Relaxed structures: Hf(0001) on MgO(110) (rock salt structure)

The metal film is strained to fit the substrate, and the learned potential PET-MAD placed it. DFT then relaxed the substrate's upper half and the film's two nearest planes, with the rest of the film rigid.

The substrate's slab alone (48 Mg and 48 O atoms), relaxed in r2SCAN+rVV10:
96
Lattice="0 8.3904 0 -11.8659 0 0 0 0 28.4241" pbc="T T F"
O -8.902 2.1 5.5
O -5.936 2.1 5.5
O -2.969 2.1 5.5
O -0.003 2.1 5.5
O -8.902 6.295 5.5
O -5.936 6.295 5.5
O -2.969 6.295 5.5
O -0.003 6.295 5.5
Mg -8.902 0 5.569
Mg -5.935 0 5.569
Mg -2.969 0 5.569
Mg -0.003 0 5.569
Mg -8.902 4.195 5.569
Mg -5.935 4.195 5.569
Mg -2.969 4.195 5.569
Mg -0.003 4.195 5.569
O -10.384 0 6.916
O -7.418 0 6.916
O -4.452 0 6.916
O -1.485 0 6.916
Mg -10.384 2.097 6.87
Mg -7.417 2.097 6.87
Mg -4.451 2.097 6.87
Mg -1.484 2.097 6.87
O -10.384 4.196 6.916
O -7.418 4.196 6.916
O -4.452 4.196 6.916
O -1.485 4.196 6.916
Mg -10.384 6.293 6.87
Mg -7.417 6.293 6.87
Mg -4.451 6.293 6.87
Mg -1.484 6.293 6.87
Mg -8.899 0 8.44
Mg -5.933 0 8.44
Mg -2.966 0 8.44
Mg 0 0 8.44
O -8.899 2.098 8.44
O -5.933 2.098 8.44
O -2.966 2.098 8.44
O 0 2.098 8.44
Mg -8.899 4.195 8.44
Mg -5.933 4.195 8.44
Mg -2.966 4.195 8.44
Mg 0 4.195 8.44
O -8.899 6.293 8.44
O -5.933 6.293 8.44
O -2.966 6.293 8.44
O 0 6.293 8.44
O -10.384 0 9.888
O -7.417 0 9.888
O -4.451 0 9.888
O -1.484 0 9.888
Mg -10.384 2.098 9.871
Mg -7.417 2.098 9.871
Mg -4.451 2.098 9.871
Mg -1.484 2.098 9.871
O -10.384 4.195 9.888
O -7.417 4.195 9.888
O -4.451 4.195 9.888
O -1.484 4.195 9.888
Mg -10.384 6.293 9.871
Mg -7.417 6.293 9.871
Mg -4.451 6.293 9.871
Mg -1.484 6.293 9.871
O -8.901 2.098 11.402
O -5.935 2.098 11.402
O -2.968 2.098 11.402
O -0.002 2.098 11.402
O -8.901 6.293 11.402
O -5.935 6.293 11.402
O -2.968 6.293 11.402
O -0.002 6.293 11.402
Mg -8.901 0 11.456
Mg -5.935 0 11.456
Mg -2.968 0 11.456
Mg -0.002 0 11.456
Mg -8.901 4.195 11.456
Mg -5.935 4.195 11.456
Mg -2.968 4.195 11.456
Mg -0.002 4.195 11.456
Mg -10.385 2.098 12.739
Mg -7.418 2.098 12.739
Mg -4.452 2.098 12.739
Mg -1.485 2.098 12.739
Mg -10.385 6.293 12.739
Mg -7.418 6.293 12.739
Mg -4.452 6.293 12.739
Mg -1.485 6.293 12.739
O -10.385 0 12.82
O -7.418 0 12.82
O -4.452 0 12.82
O -1.485 0 12.82
O -10.385 4.195 12.82
O -7.418 4.195 12.82
O -4.452 4.195 12.82
O -1.485 4.195 12.82

The strained film alone (44 Hf atoms), relaxed in r2SCAN+rVV10:
44
Lattice="0 8.3904 0 -11.8659 0 0 0 0 28.4241" pbc="T T F"
Hf -3.823 0.29 15.179
Hf -7.059 1.052 15.179
Hf -10.295 1.815 15.179
Hf -1.665 2.578 15.179
Hf -4.902 3.341 15.179
Hf -8.138 4.103 15.179
Hf -11.374 4.866 15.179
Hf -2.744 5.629 15.179
Hf -5.98 6.392 15.179
Hf -9.216 7.154 15.179
Hf -0.587 7.917 15.179
Hf -1.993 0.71 17.513
Hf -5.229 1.473 17.513
Hf -8.465 2.236 17.513
Hf -11.701 2.999 17.513
Hf -3.071 3.761 17.513
Hf -6.307 4.524 17.513
Hf -9.544 5.287 17.513
Hf -0.914 6.05 17.513
Hf -4.15 6.812 17.513
Hf -7.386 7.575 17.513
Hf -10.622 8.338 17.513
Hf -3.834 0.333 20.107
Hf -7.07 1.095 20.107
Hf -10.306 1.858 20.107
Hf -1.676 2.621 20.107
Hf -4.912 3.384 20.107
Hf -8.148 4.146 20.107
Hf -11.384 4.909 20.107
Hf -2.755 5.672 20.107
Hf -5.991 6.435 20.107
Hf -9.227 7.197 20.107
Hf -0.597 7.96 20.107
Hf -10.665 0.078 22.621
Hf -2.036 0.841 22.621
Hf -5.272 1.604 22.621
Hf -8.508 2.366 22.621
Hf -11.744 3.129 22.621
Hf -3.114 3.892 22.621
Hf -6.351 4.655 22.621
Hf -9.587 5.418 22.621
Hf -0.957 6.18 22.621
Hf -4.193 6.943 22.621
Hf -7.429 7.706 22.621
